Relaxed structures: Ba2HgAs2

In Ba2HgAs2, a fraction x of the As atoms was replaced by P. Every composition used one cell of 10 atoms with 4 of these sites, and the atoms and the lattice relaxed.

Ba4Hg2As3P (Cm), relaxed in PBEsol (VASP):
{"group": "Cm", "cell": {"a": 17.023, "b": 4.527, "c": 8.017, "beta": 90.36}, "sites": [["As", "2a", 0.0628, 0.5, 0.7003], ["As", "2a", 0.1738, 0, 0.2655], ["As", "2a", 0.4367, 0, 0.1994], ["Ba", "2a", 0.0366, 0, 0.9983], ["Ba", "2a", 0.2077, 0, 0.6568], ["Ba", "2a", 0.2947, 0.5, 0.1475], ["Ba", "2a", 0.4608, 0.5, 0.5], ["Hg", "2a", 0.0949, 0.5, 0.3487], ["Hg", "2a", 0.4026, 0, 0.8445], ["P", "2a", 0.3293, 0.5, 0.7663]]}

Ba4Hg2As3P (Cm), relaxed in r2SCAN (VASP):
{"group": "Cm", "cell": {"a": 17.408, "b": 4.582, "c": 8.108, "beta": 90.3}, "sites": [["As", "2a", 0.0636, 0.5, 0.7002], ["As", "2a", 0.1727, 0, 0.2626], ["As", "2a", 0.4361, 0, 0.1997], ["Ba", "2a", 0.0352, 0, 0.9981], ["Ba", "2a", 0.2072, 0, 0.6557], ["Ba", "2a", 0.2952, 0.5, 0.1482], ["Ba", "2a", 0.4625, 0.5, 0.5001], ["Hg", "2a", 0.097, 0.5, 0.351], ["Hg", "2a", 0.4004, 0, 0.8473], ["P", "2a", 0.3301, 0.5, 0.7644]]}

Ba2HgAsP (Cmc21), relaxed in PBEsol (VASP):
{"group": "Cmc2_1", "cell": {"a": 4.486, "b": 16.884, "c": 8.016}, "sites": [["As", "4a", 0, 0.4362, 0.2], ["Ba", "4a", 0, 0.039, 0], ["Ba", "4a", 0, 0.2085, 0.6489], ["Hg", "4a", 0, 0.4026, 0.8469], ["P", "4a", 0, 0.1713, 0.2679]]}

Ba2HgAsP (Cmc21), relaxed in r2SCAN (VASP):
{"group": "Cmc2_1", "cell": {"a": 4.543, "b": 17.269, "c": 8.108}, "sites": [["As", "4a", 0, 0.4354, 0.2001], ["Ba", "4a", 0, 0.0374, 0], ["Ba", "4a", 0, 0.2079, 0.6488], ["Hg", "4a", 0, 0.4005, 0.8493], ["P", "4a", 0, 0.1703, 0.2656]]}

Ba4Hg2AsP3 (Cm), relaxed in PBEsol (VASP):
{"group": "Cm", "cell": {"a": 16.838, "b": 4.46, "c": 7.947, "beta": 90.31}, "sites": [["As", "2a", 0.4376, 0, 0.8016], ["Ba", "2a", 0.0406, 0, 0.0047], ["Ba", "2a", 0.2055, 0, 0.3474], ["Ba", "2a", 0.2931, 0.5, 0.8475], ["Ba", "2a", 0.4619, 0.5, 0.4988], ["Hg", "2a", 0.0978, 0.5, 0.6485], ["Hg", "2a", 0.4033, 0, 0.1558], ["P", "2a", 0.0612, 0.5, 0.3041], ["P", "2a", 0.1714, 0, 0.7315], ["P", "2a", 0.3275, 0.5, 0.2328]]}

Ba4Hg2AsP3 (Cm), relaxed in r2SCAN (VASP):
{"group": "Cm", "cell": {"a": 17.32, "b": 4.513, "c": 8.019, "beta": 90.17}, "sites": [["As", "2a", 0.4365, 0, 0.8013], ["Ba", "2a", 0.0383, 0, 0.0059], ["Ba", "2a", 0.2052, 0, 0.3483], ["Ba", "2a", 0.2933, 0.5, 0.847], ["Ba", "2a", 0.4642, 0.5, 0.4987], ["Hg", "2a", 0.1011, 0.5, 0.6445], ["Hg", "2a", 0.3983, 0, 0.1482], ["P", "2a", 0.0639, 0.5, 0.3054], ["P", "2a", 0.1703, 0, 0.7365], ["P", "2a", 0.3289, 0.5, 0.2368]]}

Ba2HgP2 (Cmc21), relaxed in HSE06 (VASP):
{"group": "Cmc2_1", "cell": {"a": 4.469, "b": 17.247, "c": 7.938}, "sites": [["Ba", "4a", 0, 0.0376, 0.9961], ["Ba", "4a", 0, 0.204, 0.6554], ["Hg", "4a", 0, 0.3986, 0.8563], ["P", "4a", 0, 0.171, 0.2637], ["P", "4a", 0, 0.4383, 0.1922]]}

Ba2HgP2 (Cmc21), relaxed in PBEsol (VASP):
{"group": "Cmc2_1", "cell": {"a": 4.433, "b": 16.798, "c": 7.873}, "sites": [["Ba", "4a", 0, 0.0397, 0.5035], ["Ba", "4a", 0, 0.2039, 0.8437], ["Hg", "4a", 0, 0.4028, 0.6511], ["P", "4a", 0, 0.1726, 0.2324], ["P", "4a", 0, 0.44, 0.3057]]}
